Relaxed structures from a DFT study of gaseous MgCp(SH); name: (cyclopentadienyl)(sulfanyl)magnesium

They can include metastable forms and fragments. An ion may have rearranged or come apart. Learned potentials proposed many of the starting structures.

The neutral form of MgCp(SH) (5 C, 6 H, 1 Mg and 1 S atoms, singlet), relaxed in ωB97X-D3(BJ):
13
pbc="F F F"
Mg 0.61 -0.761 0.626
C -0.83 -0.197 -1.076
C 0.367 0.555 -1.245
C 0.51 1.413 -0.119
C -0.598 1.192 0.746
C -1.427 0.198 0.154
H -1.234 -0.925 -1.781
H 1.043 0.502 -2.1
H 1.315 2.132 0.04
H -0.794 1.713 1.684
H -2.367 -0.179 0.56
S 1.789 -2.368 1.744
H 1.615 -3.275 0.768

The cation of MgCp(SH) (5 C, 6 H, 1 Mg and 1 S atoms, charge +1, doublet), relaxed in ωB97X-D3(BJ):
13
pbc="F F F"
Mg 0.531 -0.983 0.649
C -0.956 -0.105 -1.105
C 0.347 0.491 -1.273
C 0.567 1.312 -0.175
C -0.594 1.176 0.753
C -1.491 0.292 0.19
H -1.472 -0.729 -1.841
H 0.985 0.39 -2.152
H 1.419 1.978 -0.017
H -0.712 1.722 1.692
H -2.464 0.001 0.589
S 1.377 -2.737 1.742
H 2.464 -2.809 0.95

The anion of MgCp(SH) (5 C, 6 H, 1 Mg and 1 S atoms, charge -1, doublet), relaxed in ωB97X-D3(BJ):
13
pbc="F F F"
Mg 0.488 -1.296 0
C -1.081 0.169 -1.291
C 0.21 0.745 -1.388
C 0.612 1.143 -0.083
C -0.429 0.809 0.817
C -1.473 0.196 0.074
H -1.654 -0.26 -2.114
H 0.797 0.854 -2.302
H 1.566 1.6 0.185
H -0.411 0.953 1.899
H -2.414 -0.18 0.48
S 1.733 -1.733 2.02
H 2.055 -2.997 1.703
